Relaxed surfaces of K2Nd18Te21 (P-3)

Miller indices refer to the conventional cell with roughly a = 11.9 Å, c = 11.1 Å. A slab's termination, or an adsorbate's site, needn't be the most stable one. Unless it was free, the lattice is the bulk crystal's, which may come from another functional.

A (02-21) slab (6 K, 54 Nd and 63 Te atoms), relaxed in r2SCAN+rVV10 with the first 46 atoms held:
123
Lattice="11.9009 0 0 -5.9504 24.2693 0 0 0 29.2742" pbc="T T F"
Te 3.318 16.142 12.11
Te -2.611 24.241 12.15
Te 9.399 8.142 12.163
K 5.95 18.015 12.445
K 5.95 1.877 12.465
Te 2.502 11.75 12.747
Te 8.583 3.75 12.8
Te -3.339 19.921 12.76
Nd -0.779 5.639 13.086
Nd 5.089 13.665 13.058
Nd -0.794 21.782 13.109
Te 1.686 7.542 13.443
Te 7.693 15.487 13.506
Te 1.759 23.614 13.486
Nd 10.252 1.189 13.786
Nd 4.237 9.303 13.843
Nd -1.689 17.401 13.881
Te 0.89 3.101 14.043
Te 6.802 11.212 14.056
Te 0.816 19.328 14.186
Nd 3.44 5.014 14.439
Nd -2.468 13.011 14.473
Nd 3.444 21.119 14.488
Te 5.95 6.854 14.799
Te 0 14.919 14.788
Te 5.95 22.985 14.776
Nd 2.511 0.555 15.137
Nd 8.457 8.719 15.088
Nd 2.468 16.828 15.102
Te -0.816 10.51 15.39
Te 5.061 2.469 15.532
Te 5.098 18.626 15.519
Nd 1.689 12.438 15.694
Nd -4.237 20.535 15.732
Nd 7.6 4.381 15.789
Te 10.142 6.224 16.09
Te 4.208 14.351 16.07
Te -1.686 22.297 16.132
Nd 0.794 8.056 16.467
Nd 6.812 16.173 16.518
Nd 0.779 24.199 16.49
Te 9.269 1.819 16.776
Te 3.339 9.918 16.815
Te -2.502 18.089 16.829
K 0 3.692 17.111
K 5.95 11.823 17.13
K 6.01 8.22 7.443
K 0.061 16.3 7.467
Te 2.801 1.933 8.048
Te 8.758 10.031 8.029
Te 2.811 18.115 8.066
Te 1.763 13.647 8.642
Te 7.738 5.595 8.665
Te -4.211 21.762 8.656
Nd 5.275 3.583 8.792
Nd 5.371 19.683 8.821
Nd -0.642 11.615 8.861
Te 1.119 9.159 8.969
Te 7.055 17.198 9.146
Te 6.978 1.128 9.172
Nd -1.709 7.5 9.341
Nd 4.218 15.534 9.312
Nd -1.785 23.659 9.306
Te 6.003 13.021 9.944
Nd 9.373 3.181 9.961
Te 0.055 4.979 9.959
Nd 3.392 11.256 9.963
Nd -2.542 19.37 9.955
Te 0.041 21.165 9.959
Nd 2.472 6.894 10.635
Nd 2.489 23.051 10.645
Te 11.049 0.585 10.655
Te 5.097 8.684 10.726
Nd -3.398 14.821 10.684
Te -0.876 16.764 10.741
Nd 1.671 2.48 10.976
Nd 7.644 10.562 11.035
Nd 1.63 18.676 11.083
Te 4.206 4.395 11.487
Te 4.182 20.527 11.481
Te -1.65 12.256 11.598
Nd 0.789 14.262 11.741
Nd -5.147 22.383 11.726
Nd 6.826 6.242 11.773
Te 2.622 5.581 17.417
Te -3.306 13.679 17.419
Te 2.484 21.667 17.407
Nd 5.151 7.438 17.844
Nd -0.789 15.557 17.82
Nd 5.069 23.571 17.801
Te 1.672 17.55 18.013
Te 1.733 1.169 18.111
Te 7.723 9.313 18.095
Nd -1.607 11.177 18.519
Nd 4.285 3.078 18.607
Nd 4.282 19.279 18.575
Te 0.881 13.092 18.847
Te 6.802 4.979 18.922
Nd 9.408 6.784 18.929
Nd 3.421 14.976 18.882
Te -5.099 21.163 18.861
Nd -2.484 22.932 18.922
Te 5.901 0.568 19.611
Nd 8.476 2.38 19.618
Te -0.031 8.665 19.605
Nd 2.525 10.504 19.636
Te 5.92 16.787 19.619
Nd -3.407 18.607 19.631
Nd 1.747 22.321 20.25
Nd 1.796 6.168 20.268
Nd 7.75 14.282 20.255
Te -1.037 4.452 20.408
Te 4.893 12.619 20.387
Te -1.107 20.7 20.569
Nd 0.599 18.257 20.726
Nd 0.615 1.988 20.799
Nd 6.565 10.154 20.769
Te 4.21 8.083 20.896
Te -1.725 16.17 20.871
Te 4.185 24.213 20.87
Te 3.129 3.613 21.516
Te -2.786 11.721 21.45
Te 3.138 19.795 21.491
